Relaxed structures: P42/mnm MgF2(100) on I-4 InPS4(100)

7 cells of MgF2(100) on 2 of InPS4(100), with [01-1] along [010]; the film is strained by +4.5% and +0.6% in the plane and −2.9% along its normal. The learned potential PET-MAD placed the film on the substrate, for up to three pairs of terminations. DFT then relaxed up to 6 Å on each side of the interface, with the rest of the substrate held and the rest of the film rigid, and the same atoms of each slab alone.

The interface (112 F, 14 In, 56 Mg, 14 P and 56 S atoms), relaxed in r2SCAN+rVV10:
252
Lattice="5.6373 0 0 0 18.1162 0 0 0 51.2" pbc="T T F"
S 3.793 7.943 6.571
S 3.793 17.001 6.571
S 1.341 5.667 6.725
S 1.341 14.725 6.725
P 2.586 6.724 7.728
P 2.586 15.782 7.728
In 5.181 8.206 8.573
In 5.181 17.264 8.573
S 4.073 5.721 8.884
S 4.073 14.779 8.884
S 1.815 7.907 9.283
S 1.815 16.965 9.283
S 1.068 3.353 9.386
S 1.068 12.412 9.386
S 4.233 1.205 9.645
S 4.233 10.263 9.645
P 5.627 2.244 10.726
In 2.818 4.534 10.729
P 5.627 11.303 10.726
In 2.818 13.592 10.729
S 1.331 1.145 11.801
S 1.331 10.203 11.801
S 4.546 3.345 12.081
S 4.546 12.403 12.081
S 3.909 7.874 12.203
S 3.909 16.932 12.203
S 1.47 5.713 12.461
S 1.47 14.771 12.461
In 0 0 13.552
P 2.819 6.794 13.552
In 0 9.058 13.552
P 2.819 15.852 13.552
S 4.167 5.713 14.642
S 4.167 14.771 14.642
S 1.728 7.874 14.9
S 1.728 16.932 14.9
S 1.091 3.345 15.022
S 1.091 12.403 15.022
S 4.289 1.184 15.279
S 4.289 10.242 15.279
P 0 2.264 16.37
In 2.819 4.529 16.37
P 0 11.323 16.37
In 2.819 13.587 16.37
S 1.349 1.184 17.461
S 1.349 10.242 17.461
S 4.546 3.345 17.719
S 4.546 12.403 17.719
S 3.909 7.874 17.84
S 3.909 16.932 17.84
S 1.47 5.713 18.098
S 1.47 14.771 18.098
In 0 0 19.189
P 2.819 6.794 19.189
In 0 9.058 19.189
P 2.819 15.852 19.189
S 4.167 5.713 20.279
S 4.167 14.771 20.279
S 1.734 7.882 20.544
S 1.723 16.94 20.539
S 1.039 3.48 20.591
S 4.269 1.252 20.817
S 1.16 12.397 20.848
S 4.408 10.168 21.089
P 5.626 2.317 21.916
In 2.815 4.499 21.976
In 2.883 13.658 22.149
P 0.076 11.296 22.204
S 1.369 1.295 23.001
S 4.005 16.947 23.206
S 4.538 3.312 23.32
S 4.482 7.422 23.322
S 1.464 10.352 23.41
S 4.587 12.421 23.508
S 1.529 14.963 23.855
S 1.839 5.681 23.963
In 0.758 8.242 24.596
In 0.135 17.87 24.555
P 3.019 16.042 24.788
P 3.55 6.454 24.887
S 2.225 17.699 25.808
S 4.678 5.262 25.946
S 2.807 8.03 26.018
S 4.234 15.13 26.013
F 5.162 0.199 26.685
F 0.122 8.034 26.802
F 4.46 10.5 26.88
F 3.352 2.488 27.008
F 1.629 5.087 27.094
F 2.473 12.75 27.121
F 0.947 15.338 27.169
Mg 3.147 4.218 27.844
Mg 1.506 6.803 27.91
Mg 2.435 14.487 27.931
Mg 0.815 17.08 27.94
Mg 4.73 1.639 27.976
Mg 3.942 11.958 27.975
Mg 5.524 9.474 28.066
F 0.768 0.838 28.764
F 4.859 3.465 28.765
F 3.152 6.055 28.843
F 1.506 8.636 28.846
F 4.094 13.754 28.831
F 5.602 11.242 28.927
F 2.452 16.369 28.854
F 3.572 0.796 29.277
F 1.997 3.413 29.289
F 0.308 6.07 29.277
F 4.311 8.593 29.276
F 2.771 11.127 29.313
F 5.195 16.408 29.288
F 1.243 13.784 29.379
Mg 0.401 4.242 30.145
Mg 1.98 1.632 30.169
Mg 4.364 6.791 30.2
Mg 2.756 9.379 30.23
Mg 1.207 12.007 30.229
Mg 5.257 14.584 30.181
Mg 3.601 17.143 30.222
F 0.39 2.432 31.066
F 4.443 5.007 31.093
F 2.807 7.611 31.115
F 1.203 10.203 31.122
F 5.257 12.806 31.136
F 3.658 15.359 31.108
F 2.005 17.97 31.091
F 3.22 2.423 31.533
F 1.619 5.029 31.522
F 5.63 7.613 31.529
F 4.026 10.187 31.54
F 0.824 15.391 31.539
F 4.833 17.963 31.545
F 2.434 12.775 31.56
Mg 4.81 1.632 32.443
Mg 3.2 4.22 32.443
Mg 1.589 6.808 32.443
Mg 5.615 9.396 32.443
Mg 4.005 11.984 32.443
Mg 2.394 14.572 32.443
Mg 0.784 17.16 32.443
F 0.763 0.84 33.332
F 4.79 3.428 33.332
F 3.179 6.016 33.332
F 1.569 8.604 33.332
F 5.595 11.192 33.332
F 3.985 13.78 33.332
F 2.374 16.368 33.332
F 3.584 0.841 33.782
F 1.973 3.429 33.782
F 0.363 6.017 33.782
F 4.389 8.605 33.782
F 2.779 11.193 33.782
F 1.168 13.781 33.782
F 5.195 16.369 33.782
Mg 1.991 1.633 34.669
Mg 0.38 4.221 34.669
Mg 4.407 6.809 34.669
Mg 2.796 9.397 34.669
Mg 1.186 11.985 34.669
Mg 5.212 14.573 34.669
Mg 3.602 17.161 34.669
F 0.399 2.425 35.556
F 4.426 5.013 35.556
F 2.815 7.601 35.556
F 1.204 10.189 35.556
F 5.231 12.777 35.556
F 3.62 15.365 35.556
F 2.01 17.953 35.556
F 3.219 2.425 36.006
F 1.609 5.013 36.006
F 5.635 7.601 36.006
F 4.025 10.189 36.006
F 2.414 12.777 36.006
F 0.803 15.365 36.006
F 4.83 17.953 36.006
Mg 4.81 1.632 36.896
Mg 3.2 4.22 36.896
Mg 1.589 6.808 36.896
Mg 5.615 9.396 36.896
Mg 4.005 11.984 36.896
Mg 2.394 14.572 36.896
Mg 0.784 17.16 36.896
F 0.763 0.84 37.784
F 4.79 3.428 37.784
F 3.179 6.016 37.784
F 1.569 8.604 37.784
F 5.595 11.192 37.784
F 3.985 13.78 37.784
F 2.374 16.368 37.784
F 3.584 0.841 38.235
F 1.973 3.429 38.235
F 0.363 6.017 38.235
F 4.389 8.605 38.235
F 2.779 11.193 38.235
F 1.168 13.781 38.235
F 5.195 16.369 38.235
Mg 1.991 1.633 39.121
Mg 0.38 4.221 39.121
Mg 4.407 6.809 39.121
Mg 2.796 9.397 39.121
Mg 1.186 11.985 39.121
Mg 5.212 14.573 39.121
Mg 3.602 17.161 39.121
F 0.408 2.433 40.029
F 4.435 5.021 40.029
F 2.824 7.609 40.029
F 1.214 10.197 40.029
F 5.24 12.785 40.029
F 3.629 15.373 40.029
F 2.019 17.961 40.029
F 3.223 2.43 40.465
F 1.612 5.018 40.465
F 0.001 7.606 40.465
F 4.028 10.194 40.465
F 2.417 12.782 40.465
F 0.807 15.37 40.465
F 4.833 17.958 40.465
Mg 4.808 1.631 41.365
Mg 3.198 4.219 41.365
Mg 1.587 6.807 41.365
Mg 5.614 9.395 41.365
Mg 4.003 11.983 41.365
Mg 2.392 14.571 41.365
Mg 0.782 17.159 41.365
F 0.767 0.839 42.265
F 4.794 3.426 42.265
F 3.183 6.014 42.265
F 1.573 8.603 42.265
F 5.599 11.191 42.265
F 3.989 13.779 42.265
F 2.378 16.367 42.265
F 3.65 0.879 42.774
F 2.039 3.467 42.774
F 0.428 6.055 42.774
F 4.455 8.643 42.774
F 2.844 11.231 42.774
F 1.234 13.819 42.774
F 5.26 16.407 42.774
Mg 1.935 1.597 43.635
Mg 0.325 4.185 43.635
Mg 4.351 6.773 43.635
Mg 2.74 9.361 43.635
Mg 1.13 11.949 43.635
Mg 5.156 14.537 43.635
Mg 3.546 17.125 43.635
F 2.267 0.006 44.627
F 0.656 2.594 44.627
F 4.682 5.182 44.627
F 3.072 7.77 44.627
F 1.461 10.358 44.627
F 5.488 12.946 44.627
F 3.877 15.534 44.627

The strained slab of P42/mnm MgF2(100) alone (112 F and 56 Mg atoms), relaxed in r2SCAN+rVV10:
168
Lattice="5.6373 0 0 0 18.1162 0 0 0 30.72" pbc="T T F"
F 5.073 -0.001 6.538
F 3.462 2.587 6.538
F 1.851 5.175 6.538
F 0.241 7.763 6.538
F 4.268 10.352 6.538
F 2.657 12.939 6.539
F 1.046 15.527 6.539
Mg 4.753 1.597 7.512
Mg 3.142 4.185 7.512
Mg 1.531 6.773 7.512
Mg 5.558 9.361 7.512
Mg 3.948 11.949 7.512
Mg 2.337 14.537 7.512
Mg 0.726 17.125 7.512
F 0.834 0.883 8.369
F 4.86 3.471 8.369
F 3.25 6.059 8.369
F 1.639 8.647 8.369
F 0.029 11.235 8.369
F 4.055 13.823 8.369
F 2.445 16.411 8.369
F 3.591 0.84 8.887
F 1.98 3.428 8.887
F 0.369 6.016 8.887
F 4.396 8.604 8.887
F 2.785 11.192 8.887
F 1.175 13.78 8.887
F 5.202 16.369 8.887
Mg 1.992 1.632 9.773
Mg 0.381 4.22 9.773
Mg 4.408 6.808 9.773
Mg 2.797 9.396 9.773
Mg 1.186 11.984 9.774
Mg 5.213 14.572 9.773
Mg 3.602 17.16 9.773
F 0.403 2.429 10.674
F 4.429 5.018 10.674
F 2.819 7.606 10.674
F 1.208 10.194 10.674
F 5.235 12.782 10.674
F 3.624 15.37 10.674
F 2.014 17.958 10.674
F 3.225 2.431 11.118
F 1.614 5.019 11.118
F 0.004 7.607 11.118
F 4.03 10.195 11.118
F 2.42 12.783 11.118
F 0.809 15.371 11.117
F 4.836 17.959 11.117
Mg 4.81 1.631 12.021
Mg 3.2 4.219 12.021
Mg 1.589 6.807 12.021
Mg 5.616 9.395 12.021
Mg 4.005 11.983 12.021
Mg 2.394 14.572 12.021
Mg 0.784 17.16 12.021
F 0.764 0.839 12.91
F 4.79 3.427 12.91
F 3.179 6.015 12.91
F 1.569 8.603 12.91
F 5.595 11.191 12.91
F 3.985 13.779 12.91
F 2.374 16.367 12.91
F 3.584 0.84 13.36
F 1.974 3.428 13.36
F 0.363 6.016 13.36
F 4.389 8.604 13.36
F 2.779 11.192 13.36
F 1.168 13.78 13.36
F 5.195 16.368 13.36
Mg 1.991 1.632 14.247
Mg 0.38 4.22 14.247
Mg 4.407 6.808 14.247
Mg 2.796 9.396 14.247
Mg 1.186 11.984 14.247
Mg 5.212 14.572 14.247
Mg 3.602 17.16 14.247
F 0.399 2.424 15.134
F 4.426 5.012 15.134
F 2.815 7.6 15.134
F 1.204 10.188 15.134
F 5.231 12.776 15.134
F 3.62 15.364 15.134
F 2.01 17.952 15.134
F 3.22 2.424 15.584
F 1.609 5.012 15.584
F 5.635 7.6 15.584
F 4.025 10.188 15.584
F 2.414 12.776 15.584
F 0.804 15.364 15.584
F 4.83 17.952 15.584
Mg 4.81 1.631 16.474
Mg 3.2 4.219 16.474
Mg 1.589 6.807 16.474
Mg 5.616 9.395 16.474
Mg 4.005 11.983 16.474
Mg 2.394 14.572 16.474
Mg 0.784 17.16 16.474
F 0.764 0.839 17.362
F 4.79 3.427 17.362
F 3.179 6.015 17.362
F 1.569 8.603 17.362
F 5.595 11.191 17.362
F 3.985 13.779 17.362
F 2.374 16.367 17.362
F 3.584 0.84 17.813
F 1.974 3.428 17.813
F 0.363 6.016 17.813
F 4.389 8.604 17.813
F 2.779 11.192 17.813
F 1.168 13.78 17.813
F 5.195 16.368 17.813
Mg 1.991 1.632 18.699
Mg 0.38 4.22 18.699
Mg 4.407 6.808 18.699
Mg 2.796 9.396 18.699
Mg 1.186 11.984 18.699
Mg 5.212 14.572 18.699
Mg 3.602 17.16 18.699
F 0.408 2.432 19.607
F 4.435 5.02 19.607
F 2.824 7.608 19.607
F 1.214 10.196 19.607
F 5.24 12.784 19.607
F 3.629 15.372 19.607
F 2.019 17.96 19.607
F 3.223 2.429 20.042
F 1.612 5.017 20.042
F 0.001 7.605 20.042
F 4.028 10.193 20.042
F 2.417 12.781 20.042
F 0.807 15.369 20.042
F 4.833 17.957 20.042
Mg 4.808 1.63 20.943
Mg 3.198 4.218 20.943
Mg 1.587 6.806 20.943
Mg 5.614 9.394 20.943
Mg 4.003 11.982 20.943
Mg 2.392 14.57 20.943
Mg 0.782 17.158 20.943
F 0.768 0.838 21.843
F 4.794 3.425 21.843
F 3.184 6.013 21.843
F 1.573 8.602 21.843
F 5.599 11.19 21.843
F 3.989 13.778 21.843
F 2.378 16.366 21.843
F 3.65 0.878 22.352
F 2.039 3.466 22.352
F 0.428 6.054 22.352
F 4.455 8.642 22.352
F 2.844 11.23 22.352
F 1.234 13.818 22.352
F 5.26 16.406 22.352
Mg 1.935 1.596 23.213
Mg 0.325 4.184 23.213
Mg 4.351 6.772 23.213
Mg 2.74 9.36 23.213
Mg 1.13 11.948 23.213
Mg 5.157 14.536 23.213
Mg 3.546 17.124 23.213
F 2.267 0.005 24.205
F 0.656 2.593 24.205
F 4.683 5.181 24.205
F 3.072 7.769 24.205
F 1.461 10.357 24.205
F 5.488 12.945 24.205
F 3.877 15.533 24.205
